Relaxed structures from a DFT study of gaseous SiCl2(SMe2); name: dichloro(dimethyl sulfide)silicon

They can include metastable forms and fragments. An ion may have rearranged or come apart. Learned potentials proposed many of the starting structures.

The neutral form of SiCl2(SMe2) (2 C, 2 Cl, 6 H, 1 S and 1 Si atoms, singlet), relaxed in ωB97X-D3(BJ):
12
pbc="F F F"
Si -2.056 -0.803 -0.712
Cl -2.287 -2.013 1.023
Cl -0.468 -1.863 -1.675
C 0.281 1.452 -0.84
S -0.55 0.626 0.518
C 0.766 -0.411 1.153
H 1.036 2.131 -0.445
H 0.727 0.712 -1.503
H -0.476 2.021 -1.38
H 1.551 0.222 1.567
H 1.149 -1.049 0.357
H 0.328 -1.026 1.937

The cation of SiCl2(SMe2) (2 C, 2 Cl, 6 H, 1 S and 1 Si atoms, charge +1, doublet), relaxed in ωB97X-D3(BJ):
12
pbc="F F F"
Si -1.305 -1.479 -0.703
Cl -1.597 -2.855 0.725
Cl 0.266 -1.874 -1.899
C -0.268 1.495 -0.801
S -0.747 0.337 0.492
C 0.836 -0.139 1.211
H 0.117 2.386 -0.306
H 0.483 1.051 -1.451
H -1.169 1.75 -1.36
H 1.228 0.738 1.727
H 1.52 -0.477 0.434
H 0.636 -0.932 1.931

The anion of SiCl2(SMe2) (2 C, 2 Cl, 6 H, 1 S and 1 Si atoms, charge -1, doublet), relaxed in ωB97X-D3(BJ):
12
pbc="F F F"
Si -0.44 -3.072 1.051
Cl -2.131 -1.651 0.909
Cl 0.998 -1.708 2.037
C 0.48 -0.155 -1.454
S 0.449 1.625 -1.171
C -0.12 1.621 0.538
H 1.161 -0.645 -0.758
H -0.514 -0.583 -1.325
H 0.82 -0.317 -2.478
H 0.585 1.088 1.176
H -1.092 1.135 0.618
H -0.197 2.662 0.858

The neutral form of SiCl(SMe2) (2 C, 1 Cl, 6 H, 1 S and 1 Si atoms, doublet), relaxed in ωB97X-D3(BJ):
11
pbc="F F F"
Si -0.342 -1.976 1.571
Cl -2.055 -0.678 1.57
C -0.277 -0.441 -1.376
S 0.826 -0.663 0.026
C 0.822 1.009 0.687
H -0.382 -1.412 -1.857
H -1.248 -0.096 -1.022
H 0.164 0.272 -2.074
H 1.448 1.001 1.578
H -0.196 1.291 0.952
H 1.24 1.692 -0.054

The cation of SiCl(SMe2) (2 C, 1 Cl, 6 H, 1 S and 1 Si atoms, charge +1, singlet), relaxed in ωB97X-D3(BJ):
11
pbc="F F F"
Si -0.908 -1.779 1.355
Cl -0.296 -0.956 3.096
C -0.286 -0.547 -1.544
S 0.586 -0.583 0.033
C 0.547 1.134 0.579
H -0.413 -1.58 -1.867
H -1.252 -0.054 -1.445
H 0.343 -0.02 -2.261
H 1.034 1.172 1.552
H -0.476 1.501 0.644
H 1.122 1.713 -0.142

The anion of SiCl(SMe2) (2 C, 1 Cl, 6 H, 1 S and 1 Si atoms, charge -1, singlet), relaxed in ωB97X-D3(BJ):
11
pbc="F F F"
Si 0.06 -2.138 1.436
Cl -1.96 -1.083 1.71
C -0.277 -0.349 -1.373
S 0.817 -0.674 0.062
C 0.722 1.052 0.671
H -0.304 -1.274 -1.946
H -1.276 -0.123 -0.996
H 0.103 0.475 -1.985
H 1.391 1.105 1.528
H -0.303 1.244 0.994
H 1.027 1.765 -0.102
